Relaxed structures from a DFT study of the aqueous equilibrium [Ti(C2O4)(OH)2(H2O)2] ⇌ [Ti(C2O4)(OH)3(H2O)]⁻ + H⁺; ligand, in any protonation state: oxalate

They can include metastable forms and fragments. Learned potentials proposed many of the starting structures.

A dissolved species (2 C, 6 H, 8 O and 1 Ti atoms, singlet), relaxed in B3LYP-D4 in a continuum of water:
17
pbc="F F F"
Ti -0.026 0.508 0.499
O 0.237 -1.458 0.093
C -0.778 -2.155 -0.302
O -0.781 -3.345 -0.578
C -2.07 -1.287 -0.388
O -3.143 -1.75 -0.74
O -1.848 -0.055 -0.043
O 2.081 0.629 0.705
O -0.373 2.261 0.25
O 0.555 0.582 -1.626
O -0.134 0.357 2.292
H 2.65 0.399 -0.049
H 2.478 0.221 1.493
H -0.661 2.763 -0.528
H 1.044 -0.163 -2.012
H 0.955 1.392 -1.981
H -0.187 1.101 2.915

A dissolved species (2 C, 4 H, 7 O and 1 Ti atoms, singlet), relaxed in B3LYP-D4 in a continuum of water:
14
pbc="F F F"
Ti -0.676 -0.175 -0.061
O 2.809 -1.096 -1.913
C 1.795 -0.597 -1.455
O 0.892 -1.204 -0.744
C 1.439 0.911 -1.669
O 0.324 1.224 -1.082
O 2.155 1.66 -2.312
O -1.355 1.384 1.138
O -0.77 -1.498 1.536
O -1.973 -0.598 -0.941
H -2.167 1.298 1.668
H -0.731 1.926 1.652
H -0.117 -1.478 2.257
H -1.624 -1.757 1.925

A dissolved species (2 C, 4 H, 7 O and 1 Ti atoms, singlet), relaxed in B3LYP-D4 in a continuum of water:
14
pbc="F F F"
Ti -0.1 0.297 -0.509
O 0.354 -0.989 0.943
C -0.132 -0.807 2.14
O 0.08 -1.498 3.117
C -1.055 0.451 2.182
O -1.111 1.021 1.008
O -1.626 0.819 3.189
O -1.438 0.078 -1.668
O 0.981 1.677 -0.821
O 1.07 -1.106 -1.574
H 1.938 -1.344 -1.203
H 1.31 2.014 -1.673
H -1.479 0.334 -2.607
H 1.206 -0.949 -2.524

A dissolved species (2 C, 8 H, 9 O and 1 Ti atoms, singlet), relaxed in B3LYP-D4 in a continuum of water:
20
pbc="F F F"
Ti -0.058 1.026 -0.499
O 1.219 -0.305 -1.047
C 1.787 -1.468 -0.969
O 3.001 -1.627 -0.993
C 0.838 -2.72 -0.844
O 1.371 -3.831 -0.985
O -0.384 -2.499 -0.584
O 0.003 2.147 -1.679
O -1.509 -0.287 -1.207
O -1.648 1.953 0.539
O -0.184 -0.442 1.511
O 1.288 1.939 0.824
H -2.413 -0.215 -0.862
H -1.157 -1.221 -0.998
H -1.852 1.724 1.461
H -1.757 2.915 0.453
H -0.361 -1.323 1.129
H -0.89 -0.297 2.16
H 1.372 2.907 0.845
H 1.332 1.624 1.743

A dissolved species (2 C, 8 H, 9 O and 1 Ti atoms, singlet), relaxed in B3LYP-D4 in a continuum of water:
20
pbc="F F F"
Ti 0.468 -0.254 0.392
O 1.503 -0.451 -3.611
C 1.077 -0.609 -2.471
O 1.262 0.181 -1.474
C 0.221 -1.843 -2.077
O -0.118 -1.816 -0.838
O -0.072 -2.714 -2.892
O -1.039 -1.473 1.422
O 1.787 -0.926 1.093
O 1.25 1.817 0.376
O -0.094 0.705 2.336
O -1.437 0.843 -0.317
H -1.573 -1.05 2.114
H -1.643 -1.96 0.839
H 0.718 2.53 0.765
H 1.455 2.088 -0.534
H 0.659 1.052 2.843
H -0.741 1.429 2.293
H -2.274 0.64 0.13
H -1.407 1.81 -0.39

A dissolved species (2 C, 8 H, 9 O and 1 Ti atoms, singlet), relaxed in B3LYP-D4 in a continuum of water:
20
pbc="F F F"
Ti 1.25 0.538 -0.44
O -0.807 0.495 0.097
C -1.886 0.11 -0.451
O -2.034 -0.349 -1.59
C -3.138 0.251 0.461
O -2.885 0.756 1.659
O -4.249 -0.073 0.109
O 0.872 -1.764 0.397
O 1.562 0.848 1.647
O 2.929 -0.211 -0.759
O 1.38 2.124 -0.848
O 0.517 -0.254 -2.276
H -1.923 0.943 1.721
H 1.65 -2.184 0.795
H 0.163 -1.865 1.052
H 1.328 0.121 2.249
H 1.199 1.659 2.039
H 3.64 0.347 -1.108
H 0.902 -1.11 -2.527
H -0.472 -0.382 -2.226

A dissolved species with 12 outer waters (2 C, 30 H, 20 O and 1 Ti atoms, singlet), relaxed in B3LYP-D4 in a continuum of water:
53
pbc="F F F"
Ti -0.981 -0.702 0.477
O -0.235 -2.606 0.083
C -1.079 -3.536 -0.207
O -0.82 -4.694 -0.506
C -2.55 -3.027 -0.129
O -3.499 -3.767 -0.364
O -2.632 -1.783 0.207
O 1.029 -0.132 0.382
O -1.731 0.969 0.29
O -0.759 -0.608 -1.66
O -0.892 -0.752 2.245
H 1.563 -0.565 -0.305
H 1.593 -0.101 1.234
H -1.793 1.4 -0.599
H -0.002 -1.063 -2.112
H -0.915 0.278 -2.076
H -0.511 -0.125 2.938
O 2.474 0.1 2.499
H 3.125 0.803 2.258
H 2.96 -0.755 2.634
O -0.649 2.839 1.967
H -1.157 2.208 1.395
H -1.236 3.592 2.126
O 0.241 0.99 3.844
H 1.132 0.747 3.501
H -0.037 1.761 3.298
O 2.482 -3.183 0.228
H 2.904 -2.598 -0.419
H 1.52 -2.977 0.163
O 0.502 3.764 -2.133
H 1.181 3.677 -2.819
H 0.924 3.419 -1.307
O 3.813 2.337 1.673
H 3.035 2.571 1.109
H 4.551 2.236 1.053
O 1.245 -1.964 -2.843
H 2.075 -1.476 -2.971
H 1.485 -2.712 -2.274
O -3.514 2.412 -4.04
H -3.86 3.317 -3.978
H -3.253 2.318 -4.97
O 1.477 2.708 0.211
H 0.776 2.941 0.865
H 1.331 1.748 0.083
O 3.458 -2.41 2.679
H 4.416 -2.552 2.663
H 3.134 -2.727 1.798
O -1.474 1.88 -2.266
H -2.181 2.107 -2.915
H -0.787 2.591 -2.31
O -6.044 -2.586 -0.151
H -6.676 -3.3 -0.324
H -5.162 -3.011 -0.226

A dissolved species with 12 outer waters (2 C, 30 H, 20 O and 1 Ti atoms, singlet), relaxed in B3LYP-D4 in a continuum of water:
53
pbc="F F F"
Ti -0.691 0.429 0.607
O -0.802 -1.592 0.237
C -1.961 -2.154 0.134
O -2.177 -3.334 -0.102
C -3.12 -1.141 0.352
O -4.292 -1.485 0.338
O -2.684 0.065 0.542
O 1.333 0.392 0.454
O -1.054 2.239 0.611
O -0.59 0.538 -1.487
O -0.52 0.212 2.399
H 1.9 0.459 -0.372
H 1.855 0.039 1.216
H -1.242 2.669 1.463
H -0.048 -0.129 -1.995
H -0.588 1.391 -2.009
H -0.919 0.88 3.042
O 1.325 -3.06 -0.801
H 2.096 -2.882 -0.206
H 0.568 -2.638 -0.341
O -3.943 1.852 2.293
H -3.588 1.243 1.608
H -4.132 2.675 1.817
O 4.97 -0.842 -0.6
H 5.497 -0.206 -0.092
H 4.272 -0.302 -1.038
O -0.75 2.772 -2.921
H -1.474 3.187 -2.388
H 0.01 3.367 -2.823
O -1.704 -2.175 3.338
H -1.279 -1.357 3.002
H -1.964 -1.956 4.244
O -2.718 3.498 -1.177
H -2.178 3.065 -0.471
H -2.784 4.428 -0.91
O 2.818 0.489 -1.707
H 2.875 1.349 -2.15
H 2.247 -0.089 -2.28
O 1.029 -1.184 -2.741
H 0.856 -1.547 -3.642
H 1.183 -1.95 -2.129
O 0.502 -2.192 -5.249
H 0.047 -1.55 -5.815
H 1.305 -2.424 -5.742
O -1.769 1.925 3.948
H -1.378 2.812 3.962
H -2.587 2.003 3.392
O 3.395 -2.513 0.949
H 2.963 -1.951 1.621
H 3.992 -1.904 0.452
O 2.105 -0.717 2.781
H 2.627 -0.213 3.423
H 1.167 -0.492 2.961

A dissolved species (2 C, 5 H, 8 O and 1 Ti atoms, charge -1, singlet), relaxed in B3LYP-D4 in a continuum of water:
16
pbc="F F F"
Ti 0.573 0.703 0.229
O -0.895 0.319 -1.2
C -1.937 -0.352 -0.867
O -2.882 -0.645 -1.598
C -1.912 -0.792 0.63
O -0.851 -0.398 1.241
O -2.833 -1.44 1.121
O 1.771 0.493 1.616
O -0.102 2.34 0.724
O 1.672 1.177 -1.181
O 1.144 -1.45 -0.361
H -0.301 3.023 0.064
H 1.411 1.045 -2.105
H 0.973 -2.114 0.327
H 2.085 -0.362 1.946
H 2.083 -1.548 -0.585

A dissolved species (2 C, 3 H, 7 O and 1 Ti atoms, charge -1, singlet), relaxed in B3LYP-D4 in a continuum of water:
13
pbc="F F F"
Ti -0.348 0.734 -0.208
O -0.489 -1.294 -0.021
C 0.518 -1.984 0.409
O 0.547 -3.197 0.562
C 1.747 -1.08 0.727
O 1.491 0.161 0.495
O 2.802 -1.545 1.145
O -2.065 0.643 -0.813
O -0.551 1.865 1.221
O 0.463 1.569 -1.627
H -0.065 1.93 -2.357
H -1.394 2.317 1.381
H -2.656 -0.119 -0.913

A dissolved species (2 C, 5 H, 8 O and 1 Ti atoms, charge -1, singlet), relaxed in B3LYP-D4 in a continuum of water:
16
pbc="F F F"
Ti 0.593 0.632 0.329
O -0.75 0.22 -1.202
C -1.886 -0.313 -0.92
O -2.786 -0.57 -1.716
C -2.038 -0.623 0.602
O -1.004 -0.275 1.28
O -3.06 -1.143 1.046
O 1.711 0.336 1.766
O -0.028 2.311 0.758
O 1.798 1.077 -1.001
O 1.081 -1.587 -0.114
H 0.091 3.052 0.143
H 1.559 1.064 -1.94
H 2.035 -1.754 -0.173
H 1.965 -0.535 2.105
H 0.719 -1.89 -0.963

A dissolved species (2 C, 3 H, 7 O and 1 Ti atoms, charge -1, singlet), relaxed in B3LYP-D4 in a continuum of water:
13
pbc="F F F"
Ti 0.075 0.8 -0.161
O -0.06 -0.945 0.935
C 0.504 -2.011 0.479
O 0.53 -3.11 1.022
C 1.19 -1.772 -0.905
O 1.069 -0.552 -1.308
O 1.762 -2.678 -1.5
O 1.275 1.782 0.402
O -0.842 1.621 -1.558
O -1.549 1.24 1.163
H -0.627 2.52 -1.85
H -1.86 2.16 1.195
H -1.466 0.945 2.085

A dissolved species (2 C, 5 H, 8 O and 1 Ti atoms, charge -1, singlet), relaxed in B3LYP-D4 in a continuum of water:
16
pbc="F F F"
Ti 0.593 -0.559 0.476
O -1.427 -0.054 0.716
C -2.143 0.156 -0.327
O -3.341 0.436 -0.348
C -1.329 0.018 -1.651
O -0.096 -0.291 -1.441
O -1.854 0.194 -2.747
O 0.747 -0.299 2.298
O 0.327 -2.38 0.44
O 2.369 -0.542 -0.06
O 0.723 1.709 0.295
H 0.016 0.043 2.835
H 0.286 -2.844 -0.411
H 2.815 0.272 -0.34
H 1.398 2.109 0.866
H 0.916 2.032 -0.6

A dissolved species (2 C, 3 H, 7 O and 1 Ti atoms, charge -1, singlet), relaxed in B3LYP-D4 in a continuum of water:
13
pbc="F F F"
Ti 0.555 0.72 0.067
O -0.234 -0.836 1.124
C -0.977 -1.719 0.538
O -1.505 -2.684 1.074
C -1.145 -1.423 -0.983
O -1.82 -2.144 -1.71
O -0.501 -0.364 -1.332
O -0.512 2.173 -0.234
O 2.028 0.707 -1.026
O 1.404 1.161 1.621
H -0.469 2.962 0.33
H 1.938 0.608 -1.988
H 1.239 0.84 2.52

A dissolved species (2 C, 3 H, 7 O and 1 Ti atoms, charge -1, singlet), relaxed in B3LYP-D4 in a continuum of water:
13
pbc="F F F"
Ti -0.592 0.498 0.272
O 0.063 -1.377 0.621
C 1.059 -1.878 -0.041
O 1.525 -2.999 0.105
C 1.63 -0.869 -1.084
O 2.589 -1.158 -1.794
O 0.979 0.239 -1.077
O -1.986 0.08 1.402
O 0.294 1.826 1.143
O -1.602 1.167 -1.106
H -2.744 0.682 1.486
H -0.032 2.232 1.963
H -1.183 1.556 -1.891

A dissolved species (2 C, 3 H, 7 O and 1 Ti atoms, charge -1, singlet), relaxed in B3LYP-D4 in a continuum of water:
13
pbc="F F F"
Ti -0.489 0.497 0.205
O 0.152 -1.394 0.496
C 1.161 -1.871 -0.165
O 1.618 -3 -0.059
C 1.759 -0.82 -1.151
O 2.72 -1.085 -1.865
O 1.121 0.296 -1.094
O -1.774 0.102 1.464
O 0.309 1.945 0.985
O -1.553 0.999 -1.196
H -2.443 0.755 1.725
H -0.08 2.406 1.746
H -2.502 1.17 -1.091

A dissolved species with 12 outer waters (2 C, 29 H, 20 O and 1 Ti atoms, charge -1, singlet), relaxed in B3LYP-D4 in a continuum of water:
52
pbc="F F F"
Ti 0.482 0.359 -0.169
O -0.845 0.022 -1.813
C -2.006 -0.462 -1.582
O -2.88 -0.691 -2.42
C -2.247 -0.754 -0.071
O -1.234 -0.456 0.663
O -3.316 -1.219 0.321
O 1.533 0.174 1.335
O -0.093 2.045 0.09
O 1.831 0.64 -1.452
O 0.82 -1.855 -0.529
H 0.224 2.851 -0.415
H 1.578 0.739 -2.395
H 0.77 -2.399 0.301
H 2.162 -0.577 1.457
H 1.727 -1.999 -0.865
O -5.452 -1.741 -2.134
H -5.738 -1.768 -3.059
H -4.538 -1.379 -2.169
O 3.393 -1.877 1.541
H 3.64 -1.792 0.59
H 4.192 -1.67 2.049
O 0.892 4.139 -1.243
H 0.619 4.019 -2.185
H 1.827 3.83 -1.21
O -4.784 0.626 4.208
H -4.38 -0.187 3.815
H -5.371 0.296 4.905
O -3.642 -1.611 3.084
H -2.698 -1.644 3.348
H -3.588 -1.473 2.111
O 0.951 -3.249 1.81
H 1.848 -2.874 1.926
H 0.368 -2.712 2.397
O 0.701 0.617 3.896
H 1.468 0.505 4.476
H 1.06 0.542 2.976
O -0.832 -1.588 3.158
H -0.319 -0.884 3.617
H -1.015 -1.185 2.279
O 3.546 -1.46 -1.163
H 4.158 -1.637 -1.892
H 3.093 -0.605 -1.37
O 0.071 3.689 -3.843
H 0.626 4.129 -4.504
H 0.237 2.723 -3.969
O 3.359 2.865 -0.993
H 3.982 2.947 -1.731
H 2.88 2.014 -1.155
O 0.524 0.979 -3.929
H -0.16 0.553 -3.359
H 0.576 0.445 -4.736

A dissolved species with 12 outer waters (2 C, 29 H, 20 O and 1 Ti atoms, charge -1, singlet), relaxed in B3LYP-D4 in a continuum of water:
52
pbc="F F F"
Ti 0.177 0.156 1.131
O -1.482 -0.07 -0.089
C -2.567 -0.534 0.399
O -3.624 -0.689 -0.219
C -2.437 -0.893 1.909
O -1.258 -0.672 2.363
O -3.39 -1.331 2.554
O 1.64 -0.204 2.217
O -0.222 1.821 1.755
O 1.067 0.596 -0.46
O 0.377 -2.029 0.476
H 0.393 2.598 1.632
H 0.566 0.472 -1.304
H 1.233 -2.396 0.796
H 2.211 -0.988 2.077
H 0.44 -2.101 -0.513
O 1.623 3.771 1.472
H 1.871 3.621 0.533
H 2.267 3.225 1.983
O -5.951 -2.06 1.751
H -6.082 -1.832 0.819
H -5.033 -1.767 1.946
O 2.984 -2.424 1.213
H 3.245 -2.028 0.342
H 3.563 -3.184 1.369
O 2.198 2.925 -1.158
H 3.156 2.809 -1.246
H 1.854 2.04 -0.857
O -1.668 -3.873 0.972
H -1.359 -4.69 0.554
H -0.941 -3.23 0.819
O 3.173 -1.081 -1.154
H 2.53 -0.398 -0.846
H 2.599 -1.658 -1.694
O 0.974 2.657 -3.659
H 1.467 2.824 -2.821
H 1.657 2.581 -4.342
O -2.958 0.3 -2.806
H -3.388 -0.249 -3.479
H -3.245 -0.079 -1.944
O 0.749 -2.199 -2.215
H 0.409 -1.356 -2.603
H 0.339 -2.914 -2.723
O -0.172 0.262 -2.92
H 0.181 1.099 -3.304
H -1.156 0.33 -2.903
O 3.155 1.973 2.907
H 4.052 1.814 2.578
H 2.644 1.159 2.666
O -2.898 2.376 2.134
H -3.026 3.306 1.895
H -1.936 2.213 1.994
